Relaxed structures: P-3m1 Hf2N2S(01-11) on R3m CsGeI3(11-20)

4 cells of Hf2N2S(01-11) on 2 of CsGeI3(11-20), with [10-1-1] along [1-102]; the film is strained by +4.4% and −4.4% in the plane and +0.1% along its normal. The learned potential PET-MAD placed the film on the substrate, for up to three pairs of terminations. DFT then relaxed up to 6 Å on each side of the interface, with the rest of the substrate held and the rest of the film rigid, and the same atoms of each slab alone.

The interface (12 Cs, 12 Ge, 64 Hf, 36 I, 64 N and 32 S atoms), relaxed in r2SCAN+rVV10:
220
Lattice="0.2331 8.5009 0 -11.9106 0 0 0 0 60.48" pbc="T T F"
I -8.738 2.799 6.514
I -2.783 2.799 6.514
Ge -8.727 0.594 8.105
Ge -2.771 0.594 8.105
I -6.011 0.033 8.19
I -0.056 0.033 8.19
Cs -11.748 4.217 8.668
Cs -5.792 4.217 8.668
I -8.765 6.309 10.419
I -2.81 6.309 10.419
I -8.875 1.965 10.485
I -2.919 1.965 10.485
I -5.892 4.215 12.526
I 0.064 4.215 12.526
Ge -8.634 4.501 12.526
Ge -2.679 4.501 12.526
Cs -5.724 8.499 12.526
Cs 0.231 8.499 12.526
I -8.901 2.07 14.629
I -2.946 2.07 14.629
I -8.785 6.321 14.592
I -2.829 6.321 14.592
Ge -8.751 0.25 16.695
Ge -2.795 0.25 16.695
Cs -5.84 4.248 16.695
Cs 0.115 4.248 16.695
I -5.775 8.465 16.695
I 0.18 8.465 16.695
I -8.901 2.07 18.761
I -2.946 2.07 18.761
I -8.785 6.321 18.799
I -2.829 6.321 18.799
I -5.892 4.215 20.865
I 0.064 4.215 20.865
Ge -8.634 4.501 20.865
Ge -2.679 4.501 20.865
Cs -5.724 8.499 20.865
Cs 0.231 8.499 20.865
I -8.785 6.321 22.931
I -2.829 6.321 22.931
I -8.901 2.07 22.969
I -2.946 2.07 22.969
Ge -8.751 0.25 25.035
Ge -2.795 0.25 25.035
Cs -5.84 4.248 25.035
Cs 0.115 4.248 25.035
I -5.775 8.465 25.035
I 0.18 8.465 25.035
I -2.687 6.063 26.955
I -2.832 2.043 27.147
I -9.026 2.092 27.112
I -8.965 6.176 27.089
Cs -6.001 0.599 28.814
Cs -0.028 0.072 29.18
I -5.921 4.45 29.197
Ge -2.724 4.866 29.429
Ge -8.646 4.906 29.501
I 0.016 4.652 29.884
I -3.103 7.289 30.535
I -8.407 7.3 30.774
N -3.646 0.887 32.92
N -6.534 2.96 32.887
N -9.508 4.987 32.906
N -0.473 7.24 32.884
S 0.053 2.711 33.351
S -2.808 4.859 33.41
Hf -11.465 5.49 33.524
S -5.692 7.03 33.506
Hf -2.466 7.627 33.532
S -8.867 0.693 33.602
Hf -5.598 1.27 33.61
Hf -8.51 3.35 33.6
Hf -8.419 6.504 33.82
Hf -11.579 0.167 33.93
Hf -2.559 2.288 33.938
Hf -5.478 4.409 33.908
N -1.595 0.542 34.649
N -7.418 4.811 34.627
N -10.326 6.91 34.592
N -4.513 2.696 34.675
N -0.134 5.074 35.541
N -6.207 0.837 35.615
N -9.139 2.978 35.607
N -3.047 7.191 35.569
Hf -8.192 1.236 36.333
Hf -11.109 3.368 36.338
Hf -2.111 5.482 36.328
Hf -5.031 7.605 36.327
S -11.063 0.722 36.502
S -2.04 2.847 36.506
S -4.97 4.977 36.504
S -7.91 7.102 36.481
Hf -2.097 0.173 36.617
Hf -5.025 2.316 36.64
Hf -7.943 4.455 36.613
Hf -10.845 6.563 36.583
N -4.056 0.587 37.306
N -6.993 2.736 37.309
N -9.918 4.855 37.308
N -0.9 6.951 37.299
N -8.6 0.917 38.416
N -11.519 3.042 38.416
N -2.528 5.168 38.416
N -5.447 7.293 38.416
Hf -10.566 1.324 39.15
Hf -1.575 3.449 39.15
Hf -4.494 5.574 39.15
Hf -7.414 7.699 39.15
S -1.561 0.805 39.253
S -4.48 2.93 39.253
S -7.4 5.056 39.253
S -10.319 7.181 39.253
Hf -4.463 0.286 39.354
Hf -7.382 2.412 39.354
Hf -10.302 4.537 39.354
Hf -1.311 6.662 39.354
N -6.429 0.694 40.089
N -9.349 2.819 40.089
N -0.358 4.944 40.089
N -3.277 7.069 40.089
N -10.934 0.972 41.202
N -1.942 3.098 41.202
N -4.862 5.223 41.202
N -7.781 7.348 41.202
Hf -0.99 1.379 41.936
Hf -3.909 3.504 41.936
Hf -6.828 5.629 41.936
Hf -9.748 7.755 41.936
S -3.895 0.86 42.039
S -6.814 2.986 42.039
S -9.734 5.111 42.039
S -0.743 7.236 42.039
Hf -6.797 0.342 42.14
Hf -9.716 2.467 42.14
Hf -0.725 4.592 42.14
Hf -3.645 6.717 42.14
N -8.764 0.749 42.875
N -11.683 2.874 42.875
N -2.692 4.999 42.875
N -5.611 7.125 42.875
N -1.357 1.028 43.988
N -4.277 3.153 43.988
N -7.196 5.278 43.988
N -10.115 7.403 43.988
Hf -3.324 1.434 44.722
Hf -6.243 3.56 44.722
Hf -9.162 5.685 44.722
Hf -0.171 7.81 44.722
S -6.229 0.916 44.825
S -9.148 3.041 44.825
S -0.157 5.166 44.825
S -3.077 7.292 44.825
Hf -9.131 0.397 44.926
Hf -0.14 2.522 44.926
Hf -3.059 4.647 44.926
Hf -5.979 6.773 44.926
N -11.098 0.804 45.661
N -2.106 2.93 45.661
N -5.026 5.055 45.661
N -7.945 7.18 45.661
N -3.691 1.083 46.774
N -6.611 3.208 46.774
N -9.53 5.334 46.774
N -0.539 7.459 46.774
Hf -5.658 1.49 47.508
Hf -8.577 3.615 47.508
Hf -11.496 5.74 47.508
Hf -2.505 7.865 47.508
S -8.563 0.971 47.611
S -11.482 3.096 47.611
S -2.491 5.222 47.611
S -5.411 7.347 47.611
Hf -11.465 0.452 47.712
Hf -2.474 2.578 47.712
Hf -5.393 4.703 47.712
Hf -8.313 6.828 47.712
N -1.521 0.86 48.447
N -4.44 2.985 48.447
N -7.36 5.11 48.447
N -10.279 7.235 48.447
N -6.046 1.186 49.555
N -8.965 3.311 49.555
N 0.026 5.436 49.555
N -2.893 7.561 49.555
Hf -8.012 1.593 50.233
Hf -10.931 3.718 50.233
Hf -1.94 5.843 50.233
Hf -4.859 7.968 50.233
S -11.021 1.059 50.359
S -2.03 3.184 50.359
S -4.949 5.309 50.359
S -7.869 7.434 50.359
Hf -1.917 0.543 50.541
Hf -4.837 2.668 50.541
Hf -7.756 4.793 50.541
Hf -10.675 6.918 50.541
N -3.907 0.93 51.277
N -6.826 3.055 51.277
N -9.746 5.181 51.277
N -0.754 7.306 51.277
N -8.563 1.236 52.195
N -11.482 3.361 52.195
N -2.491 5.486 52.195
N -5.41 7.611 52.195
Hf -10.496 1.629 52.934
Hf -1.505 3.754 52.934
Hf -4.424 5.879 52.934
Hf -7.344 8.005 52.934
Hf -4.54 0.534 53.284
Hf -7.459 2.659 53.284
Hf -10.379 4.784 53.284
Hf -1.388 6.909 53.284
S -1.266 1.142 53.372
S -4.186 3.267 53.372
S -7.105 5.393 53.372
S -10.024 7.518 53.372
N -6.516 0.939 53.955
N -9.435 3.064 53.955
N -0.444 5.189 53.955
N -3.363 7.314 53.955

The strained slab of P-3m1 Hf2N2S(01-11) alone (64 Hf, 64 N and 32 S atoms), relaxed in r2SCAN+rVV10:
160
Lattice="0.2331 8.5009 0 -11.9106 0 0 0 0 34.56" pbc="T T F"
N -3.646 0.849 6.756
N -6.565 2.974 6.756
N -9.485 5.1 6.756
N -0.494 7.225 6.756
S -8.925 0.647 7.286
S 0.066 2.772 7.284
S -2.854 4.898 7.285
S -5.773 7.023 7.286
Hf -5.616 1.268 7.42
Hf -8.535 3.393 7.42
Hf -11.454 5.519 7.42
Hf -2.463 7.644 7.42
Hf -11.573 0.168 7.761
Hf -2.582 2.293 7.761
Hf -5.501 4.418 7.761
Hf -8.421 6.544 7.761
N -1.599 0.561 8.498
N -4.518 2.687 8.498
N -7.438 4.812 8.498
N -10.357 6.937 8.498
N -6.234 0.842 9.429
N -9.153 2.967 9.429
N -0.162 5.092 9.429
N -3.081 7.217 9.429
Hf -8.214 1.244 10.179
Hf -11.134 3.369 10.179
Hf -2.143 5.494 10.179
Hf -5.062 7.619 10.179
S -11.068 0.735 10.35
S -2.077 2.86 10.35
S -4.996 4.985 10.351
S -7.916 7.111 10.351
Hf -2.126 0.197 10.467
Hf -5.045 2.322 10.467
Hf -7.965 4.447 10.467
Hf -10.884 6.572 10.467
N -4.094 0.602 11.156
N -7.014 2.728 11.156
N -9.933 4.853 11.156
N -0.942 6.978 11.156
N -8.627 0.926 12.264
N -11.547 3.052 12.264
N -2.555 5.177 12.264
N -5.475 7.302 12.264
Hf -10.594 1.333 12.998
Hf -1.602 3.458 12.998
Hf -4.522 5.583 12.998
Hf -7.441 7.709 12.998
S -1.589 0.815 13.101
S -4.508 2.94 13.101
S -7.427 5.065 13.101
S -10.347 7.19 13.101
Hf -4.491 0.296 13.202
Hf -7.41 2.421 13.202
Hf -10.329 4.546 13.202
Hf -1.338 6.671 13.202
N -6.457 0.703 13.937
N -9.376 2.828 13.937
N -0.385 4.953 13.937
N -3.305 7.079 13.937
N -10.961 0.982 15.05
N -1.97 3.107 15.05
N -4.889 5.232 15.05
N -7.809 7.357 15.05
Hf -1.017 1.388 15.784
Hf -3.937 3.514 15.784
Hf -6.856 5.639 15.784
Hf -9.775 7.764 15.784
S -3.923 0.87 15.887
S -6.842 2.995 15.887
S -9.761 5.12 15.887
S -0.77 7.246 15.887
Hf -6.825 0.351 15.988
Hf -9.744 2.476 15.988
Hf -0.753 4.601 15.988
Hf -3.672 6.727 15.988
N -8.791 0.758 16.723
N -11.711 2.884 16.723
N -2.719 5.009 16.723
N -5.639 7.134 16.723
N -1.385 1.037 17.836
N -4.304 3.162 17.836
N -7.223 5.288 17.836
N -10.143 7.413 17.836
Hf -3.351 1.444 18.57
Hf -6.271 3.569 18.57
Hf -9.19 5.694 18.57
Hf -0.199 7.819 18.57
S -6.257 0.925 18.673
S -9.176 3.05 18.673
S -0.185 5.176 18.673
S -3.104 7.301 18.673
Hf -9.159 0.406 18.774
Hf -0.168 2.532 18.774
Hf -3.087 4.657 18.774
Hf -6.006 6.782 18.774
N -11.125 0.814 19.509
N -2.134 2.939 19.509
N -5.053 5.064 19.509
N -7.973 7.189 19.509
N -3.719 1.093 20.622
N -6.638 3.218 20.622
N -9.557 5.343 20.622
N -0.566 7.468 20.622
Hf -5.685 1.499 21.356
Hf -8.605 3.624 21.356
Hf -11.524 5.75 21.356
Hf -2.533 7.875 21.356
S -8.591 0.981 21.459
S -11.51 3.106 21.459
S -2.519 5.231 21.459
S -5.438 7.356 21.459
Hf -11.493 0.462 21.56
Hf -2.502 2.587 21.56
Hf -5.421 4.712 21.56
Hf -8.34 6.837 21.56
N -1.549 0.869 22.295
N -4.468 2.994 22.295
N -7.387 5.12 22.295
N -10.307 7.245 22.295
N -6.073 1.195 23.403
N -8.993 3.32 23.403
N -0.001 5.446 23.403
N -2.921 7.571 23.403
Hf -8.039 1.602 24.081
Hf -10.959 3.727 24.081
Hf -1.967 5.853 24.081
Hf -4.887 7.978 24.081
S -11.049 1.068 24.207
S -2.058 3.193 24.207
S -4.977 5.318 24.207
S -7.896 7.444 24.207
Hf -1.945 0.552 24.389
Hf -4.864 2.677 24.389
Hf -7.784 4.802 24.389
Hf -10.703 6.928 24.389
N -3.935 0.939 25.125
N -6.854 3.065 25.125
N -9.773 5.19 25.125
N -0.782 7.315 25.125
N -8.59 1.245 26.043
N -11.51 3.37 26.043
N -2.519 5.495 26.043
N -5.438 7.621 26.043
Hf -10.524 1.638 26.783
Hf -1.533 3.763 26.783
Hf -4.452 5.889 26.783
Hf -7.371 8.014 26.783
Hf -4.568 0.543 27.132
Hf -7.487 2.668 27.132
Hf -10.406 4.794 27.132
Hf -1.415 6.919 27.132
S -1.294 1.152 27.22
S -4.213 3.277 27.22
S -7.133 5.402 27.22
S -10.052 7.527 27.22
N -6.543 0.948 27.804
N -9.463 3.074 27.804
N -0.471 5.199 27.804
N -3.391 7.324 27.804
